Relaxed structures: R-3c AlF3(10-14) on F-43m BeTe(110)

2 cells of AlF3(10-14) on 3 of BeTe(110), with [20-2-1] along [1-1-2]; the film is strained by +1.9% and −0.2% in the plane and −0.8% along its normal. The learned potential PET-MAD placed the film on the substrate, for up to three pairs of terminations. DFT then relaxed up to 6 Å on each side of the interface, with the rest of the substrate held and the rest of the film rigid, and the same atoms of each slab alone.

The interface (32 Al, 30 Be, 96 F and 30 Te atoms), relaxed in r2SCAN+rVV10:
188
Lattice="3.9915 5.6448 0 -7.983 5.6448 0 0 0 53.76" pbc="T T F"
Te 0.005 1.301 7.113
Te -3.986 6.946 7.113
Te 0.005 6.946 7.113
Be -1.99 2.413 7.754
Be -5.982 8.058 7.754
Be -1.99 8.058 7.754
Be 0.002 0.013 9.195
Be -3.989 5.658 9.195
Be 0.002 5.658 9.195
Te -5.985 4.237 9.277
Te -1.993 4.237 9.277
Te 1.998 4.237 9.277
Te 0.002 1.399 11.242
Te -3.989 7.044 11.242
Te 0.002 7.044 11.242
Be -1.994 2.812 11.268
Be -5.985 8.457 11.268
Be -1.994 8.457 11.268
Be 0 0 13.238
Te -5.987 4.234 13.238
Te -1.996 4.234 13.238
Te 1.996 4.234 13.238
Be -3.991 5.645 13.238
Be 0 5.645 13.238
Te 0 1.411 15.234
Be -1.996 2.822 15.234
Be 1.996 2.822 15.234
Te -3.991 7.056 15.234
Te 0 7.056 15.234
Be -1.996 8.467 15.234
Be 0 0 17.23
Te -5.987 4.234 17.23
Te -1.996 4.234 17.23
Te 1.996 4.234 17.23
Be -3.991 5.645 17.23
Be 0 5.645 17.23
Te 0 1.411 19.225
Be -1.996 2.822 19.225
Be 1.996 2.822 19.225
Te -3.991 7.056 19.225
Te 0 7.056 19.225
Be -1.996 8.467 19.225
Te -2.021 4.204 21.198
Te 1.981 4.236 21.234
Te -5.944 4.251 21.237
Be -0.041 5.637 21.247
Be -3.957 5.659 21.186
Be -3.978 11.262 21.198
Te -0.028 1.409 23.144
Be -2.071 2.74 23.14
Te -3.9 7.141 23.116
Be -5.987 8.394 23.177
Te -0.056 6.968 23.312
Be -1.916 8.557 23.289
Be -3.738 5.753 25.063
Be -0.055 0.073 25.162
Te -2.082 3.932 25.173
Te 2.096 4.101 25.247
Be -0.116 5.287 25.19
Te -5.887 4.568 25.257
F -3.414 6.871 26.219
F -0.279 0.96 26.444
F -0.21 5.508 26.769
F -0.243 8.294 27.191
F 0.191 2.94 27.685
Al 0.968 4.541 27.736
Al -1.036 1.711 27.833
Al -5.112 3.958 27.813
F -3.741 5.229 27.931
F 1.719 6.14 27.885
Al -3.143 6.903 27.931
F -2.661 8.604 27.935
F 2.303 3.802 28.745
F -6.086 5.313 28.708
F -2.059 2.764 28.808
F -1.696 6.487 28.788
F -0.272 0.82 29.162
F -4.244 7.371 29.213
F 0.007 4.755 29.262
F -4.545 3.482 29.487
Al -6.959 5.788 30.219
Al -5.045 8.647 30.247
F -3.663 9.771 30.235
Al -3.041 3.006 30.316
F -2.394 4.679 30.335
Al -0.992 5.807 30.302
F 0.387 6.952 30.288
F -6.399 7.499 30.294
F -1.595 2.464 31.269
F 2.008 4.153 31.261
F -5.577 5.28 31.256
F -1.962 6.985 31.262
F 0.017 0.523 31.704
F -4.324 7.846 31.711
F -3.933 3.317 31.843
F -0.348 5.019 31.769
F 1.665 6.192 32.747
F -2.326 9.014 32.747
Al -0.932 1.68 32.751
F 0.463 2.811 32.754
Al -4.923 4.503 32.751
Al 1.065 4.502 32.751
F -3.529 5.634 32.754
Al -2.927 7.324 32.751
F -1.892 2.849 33.741
F 2.491 3.992 33.741
F -5.883 5.671 33.741
F -1.501 6.814 33.741
F -0.279 0.904 34.239
F -4.27 3.727 34.239
F 0.115 4.864 34.238
F -3.876 7.686 34.238
Al -2.845 3.207 35.227
F -2.244 4.897 35.222
Al -6.836 6.029 35.227
Al -0.85 6.03 35.227
F 0.545 7.161 35.23
F -6.236 7.72 35.222
Al -4.841 8.853 35.227
F -3.446 9.983 35.23
F -1.419 2.697 36.217
F 2.182 4.376 36.217
F -5.41 5.519 36.217
F -1.81 7.199 36.217
F 0.197 0.746 36.713
F -3.794 3.569 36.713
F -0.196 5.254 36.715
F -4.188 8.076 36.715
Al -0.768 1.913 37.702
F 0.627 3.044 37.705
Al -4.759 4.735 37.702
Al 1.229 4.734 37.702
F -3.364 5.866 37.705
F 1.83 6.425 37.698
Al -2.762 7.557 37.702
F -2.162 9.247 37.698
F -1.727 3.081 38.692
F 2.655 4.224 38.692
F -5.719 5.904 38.692
F -1.336 7.046 38.692
F -0.114 1.137 39.19
F -4.106 3.959 39.19
F 0.28 5.096 39.189
F -3.712 7.918 39.189
Al -2.68 3.439 40.178
F -2.08 5.13 40.173
Al -6.672 6.262 40.178
Al -0.685 6.263 40.178
F 0.71 7.394 40.181
F -6.071 7.952 40.173
Al -4.677 9.085 40.178
F -3.282 10.216 40.181
F -1.259 2.92 41.175
F 2.34 4.613 41.168
F -5.251 5.743 41.175
F -1.651 7.436 41.168
F 0.377 0.97 41.685
F -3.615 3.792 41.685
F -0.056 5.49 41.69
F -4.048 8.312 41.69
F 0.794 3.283 42.629
F -3.197 6.105 42.629
F 1.995 6.668 42.623
F -1.997 9.49 42.623
Al -0.59 2.134 42.659
Al -4.582 4.957 42.659
Al 1.376 4.981 42.656
Al -2.615 7.803 42.656
F 2.789 4.525 43.643
F -1.202 7.347 43.643
F -1.485 3.311 43.656
F -5.476 6.133 43.656
F 0.007 1.382 44.203
F -3.984 4.204 44.203
F 0.479 5.299 44.208
F -3.513 8.121 44.208
F -1.916 5.356 44.916
F 0.87 7.618 44.932
F -5.908 8.178 44.916
F -3.121 10.441 44.932
Al -2.516 3.66 45.061
Al -6.507 6.483 45.061
Al -0.541 6.502 45.057
Al -4.532 9.325 45.057
F -2.056 3.527 46.634
F -6.047 6.35 46.634
F -0.901 6.949 46.602
F -4.892 9.771 46.602

The strained slab of R-3c AlF3(10-14) alone (32 Al and 96 F atoms), relaxed in r2SCAN+rVV10:
128
Lattice="3.9915 5.6448 0 -7.983 5.6448 0 0 0 33.6" pbc="T T F"
F -0.653 0.884 6.736
F 0.233 4.483 6.741
F -4.518 3.546 6.821
F -3.933 7.365 6.824
Al -1.065 1.413 8.231
Al -5.028 4.206 8.236
Al 0.885 4.268 8.23
Al -3.139 7.104 8.238
F -3.672 5.383 8.318
F -2.485 8.777 8.316
F 0.309 2.565 8.353
F 1.515 5.946 8.352
F -2.08 2.625 9.081
F 2.365 3.712 9.081
F -6.048 5.43 9.075
F -1.641 6.552 9.071
F -0.4 0.577 9.643
F -0.121 4.615 9.644
F -4.411 3.411 9.684
F -4.097 7.423 9.683
Al -2.978 2.95 10.635
Al -6.966 5.77 10.622
Al -1.022 5.801 10.621
F 0.389 6.91 10.649
F -6.39 7.469 10.649
Al -5.01 8.618 10.634
F -2.402 4.65 10.651
F -3.601 9.731 10.652
F -1.552 2.43 11.592
F 2.008 4.142 11.594
F -5.544 5.255 11.594
F -1.983 6.965 11.595
F 0.051 0.496 12.116
F -3.934 3.313 12.131
F -0.352 5.012 12.114
F -4.352 7.843 12.134
Al -0.92 1.667 13.101
F 0.475 2.798 13.104
Al -4.911 4.49 13.101
Al 1.077 4.489 13.101
F -3.517 5.62 13.104
F 1.677 6.179 13.096
Al -2.915 7.311 13.101
F -2.314 9.001 13.096
F -1.88 2.836 14.091
F 2.503 3.978 14.091
F -5.871 5.658 14.091
F -1.489 6.801 14.091
F -0.267 0.891 14.589
F -4.258 3.713 14.589
F 0.127 4.85 14.587
F -3.864 7.673 14.587
Al -2.832 3.194 15.576
F -2.232 4.884 15.572
Al -6.824 6.016 15.576
Al -0.838 6.017 15.576
F 0.557 7.148 15.579
F -6.223 7.706 15.572
Al -4.829 8.84 15.576
F -3.434 9.97 15.579
F -1.407 2.683 16.566
F 2.194 4.363 16.566
F -5.398 5.506 16.566
F -1.797 7.186 16.566
F 0.209 0.733 17.063
F -3.782 3.555 17.063
F -0.184 5.241 17.064
F -4.176 8.063 17.064
F 1.842 6.411 18.047
F -2.15 9.234 18.047
Al -0.755 1.9 18.052
F 0.639 3.031 18.055
Al -4.747 4.722 18.052
Al 1.241 4.721 18.052
F -3.352 5.853 18.055
Al -2.75 7.544 18.052
F -1.715 3.068 19.041
F 2.667 4.211 19.042
F -5.707 5.891 19.041
F -1.324 7.033 19.042
F -0.102 1.124 19.54
F -4.094 3.946 19.54
F 0.292 5.083 19.538
F -3.7 7.905 19.538
Al -2.668 3.426 20.527
F -2.068 5.117 20.523
Al -6.66 6.249 20.527
Al -0.673 6.25 20.527
F 0.722 7.38 20.53
F -6.059 7.939 20.523
Al -4.665 9.072 20.527
F -3.27 10.203 20.53
F -1.247 2.907 21.524
F 2.352 4.6 21.517
F -5.239 5.73 21.524
F -1.639 7.423 21.517
F 0.389 0.957 22.034
F -3.603 3.779 22.034
F -0.044 5.477 22.039
F -4.036 8.299 22.039
Al -0.578 2.121 23.009
F 0.806 3.27 22.979
Al -4.57 4.943 23.009
Al 1.388 4.967 23.006
F -3.185 6.092 22.979
F 2.007 6.655 22.972
Al -2.603 7.79 23.006
F -1.984 9.477 22.972
F -1.473 3.297 24.006
F 2.802 4.512 23.993
F -5.464 6.12 24.006
F -1.19 7.334 23.993
F 0.019 1.369 24.553
F -3.972 4.191 24.553
F 0.491 5.286 24.557
F -3.501 8.108 24.557
F -1.904 5.342 25.265
F 0.882 7.605 25.281
F -5.895 8.165 25.265
F -3.109 10.428 25.281
Al -2.504 3.647 25.41
Al -6.495 6.47 25.41
Al -0.529 6.489 25.407
Al -4.52 9.312 25.407
F -2.044 3.514 26.983
F -6.035 6.337 26.983
F -0.889 6.936 26.951
F -4.88 9.758 26.951

The interface (32 Al, 30 Be, 96 F and 30 Te atoms), relaxed in r2SCAN+rVV10:
188
Lattice="3.9915 5.6448 0 -7.983 5.6448 0 0 0 53.76" pbc="T T F"
Te 0.005 1.301 7.138
Te -3.986 6.946 7.138
Te 0.005 6.946 7.138
Be -1.99 2.413 7.779
Be -5.982 8.058 7.779
Be -1.99 8.058 7.779
Be 0.002 0.013 9.219
Be -3.989 5.658 9.219
Be 0.002 5.658 9.219
Te -5.985 4.237 9.302
Te -1.993 4.237 9.302
Te 1.998 4.237 9.302
Te 0.002 1.399 11.266
Be -1.994 2.812 11.292
Te -3.989 7.044 11.266
Te 0.002 7.044 11.266
Be -5.985 8.457 11.292
Be -1.994 8.457 11.292
Be 0 0 13.262
Te -5.987 4.234 13.262
Te -1.996 4.234 13.262
Te 1.996 4.234 13.262
Be -3.991 5.645 13.262
Be 0 5.645 13.262
Te 0 1.411 15.258
Be -1.996 2.822 15.258
Be 1.996 2.822 15.258
Te -3.991 7.056 15.258
Te 0 7.056 15.258
Be -1.996 8.467 15.258
Be 0 0 17.254
Te -5.987 4.234 17.254
Te -1.996 4.234 17.254
Te 1.996 4.234 17.254
Be -3.991 5.645 17.254
Be 0 5.645 17.254
Te 0 1.411 19.25
Be -1.996 2.822 19.25
Be 1.996 2.822 19.25
Te -3.991 7.056 19.25
Te 0 7.056 19.25
Be -1.996 8.467 19.25
Be 0.012 5.62 21.222
Be -7.944 5.657 21.207
Te -2.014 9.849 21.224
Te -2.01 4.241 21.255
Te 2.038 4.257 21.26
Be -4.032 5.641 21.274
Te 0.087 1.495 23.134
Be -1.997 2.751 23.195
Te -0.028 7.052 23.167
Be -2.069 8.385 23.165
Te -4.046 6.967 23.342
Be -5.909 8.555 23.309
Be -7.73 5.75 25.079
Be -4.104 5.282 25.214
Be -0.055 5.713 25.18
Te -2.081 9.581 25.196
Te -1.894 4.097 25.267
Te 2.095 4.568 25.277
F 0.579 1.216 26.241
F -0.274 6.596 26.462
F -4.199 5.505 26.791
F -4.23 8.284 27.207
F -3.795 2.935 27.709
Al -3.02 4.536 27.759
Al -5.109 9.592 27.832
F 1.329 2.956 27.943
F -2.267 6.134 27.905
Al -1.031 7.351 27.852
F -3.745 10.868 27.946
Al 0.85 1.252 27.954
F 1.899 5.306 28.722
F -1.682 3.799 28.768
F -5.685 6.477 28.812
F -2.052 8.405 28.83
F -0.26 1.713 29.233
F -0.266 6.456 29.176
F -3.984 4.744 29.283
F -4.537 9.129 29.508
Al 1.026 5.78 30.239
F -2.401 1.845 30.31
Al -1.049 2.996 30.272
F 0.336 4.117 30.257
Al -4.978 5.799 30.327
F -3.602 6.949 30.32
Al -3.035 8.648 30.341
F -6.386 4.68 30.368
F -1.991 4.148 31.277
F 2.407 5.274 31.278
F -5.956 6.971 31.285
F -1.583 8.106 31.287
F -0.329 2.193 31.736
F 0.018 6.163 31.726
F -4.34 5.012 31.797
F -3.927 8.964 31.869
Al 1.069 1.681 32.774
F -3.524 2.812 32.777
F 1.669 3.371 32.769
Al -2.923 4.503 32.774
Al 3.064 4.504 32.774
F -7.516 5.635 32.777
F -2.322 6.193 32.769
Al -0.928 7.327 32.774
F -1.497 3.993 33.764
F 2.104 5.673 33.764
F -5.488 6.815 33.764
F -1.888 8.495 33.764
F 0.119 2.042 34.26
F -3.872 4.865 34.26
F -0.275 6.55 34.262
F -4.266 9.373 34.262
F -2.24 2.076 35.245
Al -0.846 3.209 35.249
F -6.231 4.898 35.245
Al -4.837 6.032 35.249
Al 1.151 6.031 35.249
Al -2.84 8.853 35.249
F 0.549 4.34 35.252
F -3.442 7.162 35.252
F -1.805 4.378 36.239
F 2.577 5.52 36.239
F -5.797 7.2 36.239
F -1.414 8.343 36.239
F -0.192 2.433 36.737
F -4.184 5.255 36.737
F 0.202 6.392 36.736
F -3.79 9.215 36.736
Al 1.233 1.913 37.725
F -3.36 3.045 37.728
F 1.834 3.603 37.72
Al -2.758 4.736 37.725
Al 3.228 4.737 37.725
F -7.352 5.867 37.728
F -2.158 6.426 37.72
Al -0.763 7.559 37.725
F -1.332 4.225 38.715
F 2.268 5.905 38.714
F -5.324 7.048 38.715
F -1.723 8.727 38.714
F 0.284 2.275 39.211
F -3.708 5.097 39.211
F -0.11 6.783 39.213
F -4.102 9.605 39.213
F -2.075 2.308 40.196
Al -0.681 3.442 40.2
F 0.714 4.572 40.203
F -6.067 5.131 40.196
Al -4.673 6.264 40.2
Al 1.316 6.263 40.2
F -3.278 7.395 40.203
Al -2.676 9.085 40.2
F -1.651 4.615 41.181
F 2.742 5.739 41.192
F -5.643 7.438 41.181
F -1.25 8.562 41.192
F -0.056 2.666 41.712
F -4.047 5.488 41.712
F 0.381 6.614 41.71
F -3.61 9.437 41.71
Al 1.377 2.154 42.672
F -3.195 3.277 42.655
F 1.991 3.845 42.654
Al -2.615 4.977 42.672
Al 3.404 4.954 42.682
F -7.187 6.099 42.655
F -2.001 6.668 42.654
Al -0.588 7.776 42.682
F -1.198 4.518 43.647
F -5.189 7.34 43.647
F 2.507 6.141 43.664
F -1.484 8.964 43.664
F 0.476 2.485 44.222
F -3.515 5.307 44.222
F 0.021 7.028 44.231
F -3.97 9.85 44.231
F -1.912 2.539 44.965
F 0.875 4.799 44.954
F -5.903 5.361 44.965
F -3.117 7.621 44.954
Al -0.544 3.695 45.074
Al -4.535 6.518 45.074
Al 1.5 6.481 45.086
Al -2.492 9.303 45.086
F -0.969 4.256 46.566
F 2.101 6.283 46.608
F -4.961 7.078 46.566
F -1.89 9.105 46.608

The strained slab of R-3c AlF3(10-14) alone (32 Al and 96 F atoms), relaxed in r2SCAN+rVV10:
128
Lattice="3.9915 5.6448 0 -7.983 5.6448 0 0 0 33.6" pbc="T T F"
F 0.088 1.727 6.83
F -3.778 4.485 6.771
F -0.611 6.479 6.782
F -4.492 9.187 6.851
Al 0.864 1.462 8.254
F 1.519 3.136 8.336
Al 2.962 4.209 8.258
Al -3.103 4.277 8.25
Al -1.051 7.06 8.252
F -3.672 11.038 8.343
F -2.468 5.955 8.369
F 0.317 8.218 8.371
F -1.623 3.724 9.104
F 1.938 5.431 9.099
F -5.628 6.555 9.097
F -2.071 8.268 9.107
F -0.104 1.786 9.695
F -4.107 4.619 9.669
F -0.398 6.23 9.673
F -4.407 9.062 9.709
Al -5.007 5.803 10.649
Al 1.021 5.771 10.648
F -2.393 1.825 10.676
Al -1.014 2.977 10.658
F 0.399 4.086 10.679
F -6.388 4.654 10.678
F -3.597 6.913 10.679
Al -2.974 8.598 10.66
F -1.981 4.147 11.618
F 2.44 5.252 11.621
F -5.965 6.966 11.627
F -1.546 8.075 11.616
F -4.344 5.007 12.144
F 0.057 6.14 12.146
F -0.355 2.198 12.158
F -3.931 8.961 12.159
Al 1.079 1.666 13.128
F -3.514 2.798 13.131
F 1.68 3.357 13.124
Al -2.912 4.489 13.128
Al 3.074 4.49 13.128
F -7.506 5.621 13.131
F -2.312 6.179 13.124
Al -0.917 7.312 13.128
F -1.486 3.979 14.118
F 2.114 5.658 14.118
F -5.478 6.801 14.118
F -1.877 8.481 14.118
F 0.13 2.028 14.615
F -3.862 4.851 14.615
F -0.264 6.536 14.616
F -4.256 9.358 14.616
F -2.229 2.062 15.599
Al -0.835 3.195 15.604
F 0.56 4.326 15.607
F -6.221 4.884 15.599
Al -4.827 6.017 15.604
Al 1.161 6.016 15.604
F -3.432 7.148 15.607
Al -2.83 8.839 15.604
F -1.795 4.363 16.593
F 2.587 5.506 16.594
F -5.786 7.186 16.593
F -1.404 8.329 16.594
F -0.182 2.419 17.092
F -4.173 5.241 17.092
F 0.212 6.378 17.09
F -3.78 9.2 17.09
Al 1.244 1.899 18.079
F -3.35 3.031 18.082
F 1.844 3.589 18.075
Al -2.748 4.721 18.079
Al 3.239 4.722 18.079
F -7.341 5.853 18.082
F -2.147 6.412 18.075
Al -0.753 7.545 18.079
F -1.322 4.211 19.069
F 2.279 5.891 19.069
F -5.313 7.034 19.069
F -1.713 8.713 19.069
F 0.294 2.261 19.566
F -3.697 5.083 19.566
F -0.1 6.769 19.567
F -4.091 9.591 19.567
F -2.065 2.294 20.55
F -6.057 5.117 20.55
Al -0.671 3.428 20.554
F 0.724 4.558 20.557
Al -4.662 6.25 20.554
Al 1.326 6.249 20.554
F -3.267 7.381 20.557
Al -2.666 9.071 20.554
F -1.641 4.601 21.535
F 2.752 5.725 21.546
F -5.633 7.423 21.535
F -1.239 8.548 21.546
F -0.046 2.652 22.066
F -4.037 5.474 22.066
F 0.392 6.6 22.064
F -3.6 9.422 22.064
Al 1.387 2.14 23.026
F -3.185 3.263 23.009
F 2.001 3.831 23.008
Al 3.414 4.939 23.037
Al -2.604 4.963 23.026
F -7.176 6.085 23.009
F -1.991 6.654 23.008
Al -0.577 7.762 23.037
F -1.187 4.503 24.002
F 2.518 6.127 24.019
F -5.179 7.326 24.002
F -1.474 8.95 24.019
F 0.487 2.47 24.576
F -3.505 5.293 24.576
F 0.032 7.013 24.585
F -3.96 9.836 24.585
F -1.901 2.525 25.319
F 0.885 4.785 25.308
F -5.893 5.347 25.319
F -3.106 7.607 25.308
Al -0.533 3.681 25.428
Al -4.525 6.504 25.428
Al 1.51 6.466 25.44
Al -2.481 9.289 25.44
F -0.959 4.241 26.92
F -4.95 7.064 26.92
F 2.112 6.269 26.962
F -1.88 9.091 26.962

The interface (32 Al, 30 Be, 96 F and 30 Te atoms), relaxed in r2SCAN+rVV10:
188
Lattice="3.9915 5.6448 0 -7.983 5.6448 0 0 0 53.76" pbc="T T F"
Te 0.005 1.301 7.016
Te -3.986 6.946 7.016
Te 0.005 6.946 7.016
Be -1.99 2.413 7.657
Be -5.982 8.058 7.657
Be -1.99 8.058 7.657
Be 0.002 0.013 9.097
Be -3.989 5.658 9.097
Be 0.002 5.658 9.097
Te -5.985 4.237 9.18
Te -1.993 4.237 9.18
Te 1.998 4.237 9.18
Te 0.002 1.399 11.144
Te -3.989 7.044 11.144
Te 0.002 7.044 11.144
Be -1.994 2.812 11.171
Be -5.985 8.457 11.171
Be -1.994 8.457 11.171
Be 0 0 13.141
Te -5.987 4.234 13.141
Te -1.996 4.234 13.141
Te 1.996 4.234 13.141
Be -3.991 5.645 13.141
Be 0 5.645 13.141
Te 0 1.411 15.136
Be -1.996 2.822 15.136
Be 1.996 2.822 15.136
Te -3.991 7.056 15.136
Te 0 7.056 15.136
Be -1.996 8.467 15.136
Be 0 0 17.132
Te -5.987 4.234 17.132
Te -1.996 4.234 17.132
Te 1.996 4.234 17.132
Be -3.991 5.645 17.132
Be 0 5.645 17.132
Te 0 1.411 19.128
Be -1.996 2.822 19.128
Be 1.996 2.822 19.128
Te -3.991 7.056 19.128
Te 0 7.056 19.128
Be -1.996 8.467 19.128
Te -5.956 4.244 21.149
Te -1.993 4.232 21.081
Te 1.964 4.221 21.148
Be -3.96 5.646 21.085
Be -3.998 11.249 21.097
Be -0.02 5.671 21.162
Be -2.026 2.826 23.047
Te -3.945 7.125 23.009
Te -0.064 1.355 23.066
Be -6.029 8.345 23.07
Te 0.003 7.055 23.212
Be -1.95 8.539 23.208
Te -1.997 4.176 24.984
Be -3.785 5.773 24.963
Be 0.016 5.412 25.077
Be 3.853 5.64 25.093
Te 2.043 3.933 25.195
Te -5.958 4.475 25.229
F -3.443 6.836 26.159
F -0.42 1.019 26.278
F 0.102 5.688 26.648
F -3.764 2.835 26.911
F -0.471 3.055 27.683
Al -4.996 3.722 27.686
Al 0.824 4.342 27.68
F -4.471 5.486 27.824
Al -1.033 1.387 27.866
F 2.244 5.409 27.935
Al -3.26 6.735 27.892
F -1.908 7.82 27.886
F -4.218 7.901 28.75
F 0.277 0.837 28.86
F 1.578 3.27 29.043
F -0.082 5.157 28.976
F -2.315 10.042 29.007
F -2.199 1.785 29.123
F -3.971 3.59 29.153
F -2.475 5.898 29.243
Al -7.07 5.466 30.233
Al -5.151 8.346 30.244
F -4.491 10.008 30.25
F -5.721 6.643 30.278
Al -3.127 2.701 30.375
F -1.703 3.805 30.402
Al -1.109 5.486 30.369
F -0.501 7.166 30.382
F -0.061 0.934 31.343
F -3.75 7.799 31.311
F 0.275 4.984 31.385
F -3.994 3.801 31.468
F 1.85 3.054 31.715
F -6.387 4.638 31.689
F -2.423 1.812 31.758
F -2.126 5.858 31.794
Al -1.064 1.34 32.822
F -0.463 3.031 32.817
Al -5.055 4.163 32.822
Al 0.931 4.164 32.822
F 2.326 5.295 32.825
F -4.455 5.853 32.817
Al -3.06 6.986 32.822
F -1.665 8.117 32.825
F 0.362 0.83 33.812
F -3.629 3.653 33.812
F -0.029 5.332 33.811
F -4.02 8.155 33.811
F -2.013 1.702 34.308
F 1.585 3.388 34.31
F -6.005 4.524 34.308
F -2.407 6.21 34.31
Al -2.978 2.869 35.297
F -1.583 4 35.3
Al -6.97 5.691 35.297
Al -0.981 5.69 35.297
F -5.575 6.822 35.3
F -0.381 7.38 35.293
Al -4.973 8.513 35.297
F -4.372 10.203 35.293
F 0.054 1.215 36.287
F -3.938 4.037 36.287
F 0.445 5.18 36.287
F -3.547 8.002 36.287
F -2.325 2.093 36.785
F 2.061 3.23 36.784
F -6.316 4.915 36.785
F -1.931 6.052 36.784
Al -0.899 1.573 37.773
F -0.299 3.263 37.768
Al -4.891 4.395 37.773
Al 1.096 4.396 37.773
F 2.49 5.527 37.775
F -4.29 6.086 37.768
Al -2.896 7.219 37.773
F -1.501 8.35 37.775
F 0.527 1.063 38.763
F -3.465 3.885 38.763
F 0.136 5.565 38.762
F -3.856 8.387 38.762
F -1.849 1.935 39.259
F 1.749 3.62 39.261
F -5.84 4.757 39.259
F -2.242 6.443 39.261
Al -2.814 3.101 40.248
Al -6.805 5.924 40.248
Al -0.817 5.923 40.248
F -0.216 7.613 40.243
Al -4.808 8.745 40.248
F -4.208 10.435 40.243
F -1.419 4.232 40.251
F -5.41 7.055 40.251
F 0.601 5.396 41.232
F -3.391 8.218 41.232
F 0.214 1.446 41.253
F -3.778 4.268 41.253
F -2.164 2.317 41.745
F -6.156 5.14 41.745
F 2.256 3.456 41.765
F -1.736 6.279 41.765
Al -0.753 1.806 42.735
F -0.136 3.491 42.691
Al -4.744 4.628 42.735
Al 1.269 4.618 42.724
F 2.662 5.755 42.7
F -4.127 6.314 42.691
Al -2.722 7.441 42.724
F -1.33 8.577 42.7
F 0.663 1.373 43.728
F -3.329 4.195 43.728
F 0.397 5.792 43.733
F -3.594 8.615 43.733
F -1.66 2.125 44.272
F 1.874 3.875 44.258
F -5.652 4.947 44.272
F -2.118 6.698 44.258
F -1.254 4.464 44.979
F -5.245 7.286 44.979
F -0.047 7.844 44.987
F -4.039 10.666 44.987
Al -2.654 3.335 45.139
Al -6.646 6.158 45.139
Al -0.654 6.152 45.124
Al -4.645 8.975 45.124
F -2.94 3.709 46.72
F -0.29 6.036 46.721
F -6.932 6.532 46.72
F -4.282 8.858 46.721

The strained slab of R-3c AlF3(10-14) alone (32 Al and 96 F atoms), relaxed in r2SCAN+rVV10:
128
Lattice="3.9915 5.6448 0 -7.983 5.6448 0 0 0 33.6" pbc="T T F"
F 1.21 3.358 6.727
F -1.892 9.774 6.725
F -2.667 6.055 6.813
F 1.91 7.037 6.825
Al -1.276 1.12 8.234
Al -5.232 3.924 8.211
Al 0.798 3.9 8.218
Al -3.171 6.69 8.236
F -0.612 2.784 8.336
F 2.179 5.049 8.325
F -4.612 5.612 8.323
F -1.816 7.862 8.344
F 0.224 0.564 9.065
F -3.755 3.378 9.073
F -0.216 5.107 9.075
F -4.195 7.912 9.07
F 1.463 3.067 9.632
F -2.249 9.921 9.625
F -2.55 5.881 9.681
F 1.75 7.08 9.678
Al -3.151 2.63 10.63
Al -1.117 5.424 10.634
Al -7.142 5.456 10.612
F -5.736 6.569 10.648
Al -5.108 8.253 10.616
F -4.529 9.951 10.638
F -1.74 3.739 10.651
F -0.54 7.124 10.656
F -0.13 0.971 11.583
F -4.115 3.798 11.59
F 0.307 4.905 11.591
F -3.685 7.734 11.586
F -2.492 1.851 12.13
F 1.913 2.977 12.113
F -6.473 4.666 12.106
F -2.076 5.785 12.131
Al -1.055 1.32 13.097
F -0.454 3.01 13.092
Al -5.046 4.143 13.097
Al 0.94 4.144 13.097
F 2.335 5.274 13.1
F -4.446 5.833 13.092
Al -3.051 6.966 13.097
F -1.656 8.097 13.1
F 0.371 0.81 14.087
F -3.62 3.632 14.087
F -0.02 5.312 14.086
F -4.011 8.134 14.086
F -2.004 1.682 14.583
F 1.593 3.367 14.585
F -5.996 4.504 14.583
F -2.398 6.19 14.585
Al -2.969 2.849 15.572
F -1.574 3.979 15.575
Al -6.961 5.671 15.572
Al -0.973 5.67 15.572
F -5.566 6.802 15.575
F -0.372 7.36 15.568
Al -4.964 8.492 15.572
F -4.363 10.183 15.568
F 0.063 1.195 16.562
F -3.929 4.017 16.562
F 0.454 5.16 16.562
F -3.538 7.982 16.562
F -2.316 2.072 17.06
F 2.07 3.209 17.059
F -6.307 4.895 17.06
F -1.922 6.032 17.059
Al -0.89 1.553 18.047
F -0.29 3.243 18.043
Al -4.882 4.375 18.047
Al 1.105 4.376 18.047
F -4.281 6.065 18.043
Al -2.887 7.198 18.047
F 2.499 5.507 18.05
F -1.492 8.329 18.05
F 0.536 1.042 19.037
F -3.456 3.865 19.037
F 0.145 5.545 19.037
F -3.847 8.367 19.037
F -1.84 1.914 19.534
F 1.758 3.6 19.536
F -5.831 4.737 19.534
F -2.234 6.422 19.536
Al -2.805 3.081 20.523
F -1.41 4.212 20.526
Al -6.796 5.904 20.523
Al -0.808 5.903 20.523
F -5.401 7.034 20.526
F -0.207 7.593 20.518
Al -4.8 8.725 20.523
F -4.199 10.415 20.518
F 0.223 1.425 21.528
F -3.769 4.248 21.528
F 0.61 5.376 21.507
F -3.382 8.198 21.507
F -2.155 2.297 22.02
F 2.265 3.436 22.04
F -6.147 5.119 22.02
F -1.727 6.258 22.04
Al -0.744 1.785 23.01
F -0.127 3.471 22.966
Al -4.736 4.608 23.01
Al 1.278 4.598 22.999
F 2.671 5.734 22.975
F -4.118 6.294 22.966
Al -2.714 7.42 22.999
F -1.321 8.557 22.975
F 0.672 1.353 24.003
F -3.32 4.175 24.003
F 0.406 5.772 24.008
F -3.585 8.594 24.008
F -1.651 2.105 24.546
F 1.883 3.855 24.533
F -5.643 4.927 24.546
F -2.109 6.677 24.533
F -1.245 4.444 25.253
F -5.237 7.266 25.253
F -0.038 7.823 25.262
F -4.03 10.646 25.262
Al -2.646 3.315 25.414
Al -6.637 6.138 25.414
Al -0.645 6.132 25.399
Al -4.636 8.955 25.399
F -2.931 3.689 26.995
F -0.281 6.016 26.996
F -6.923 6.511 26.995
F -4.273 8.838 26.996
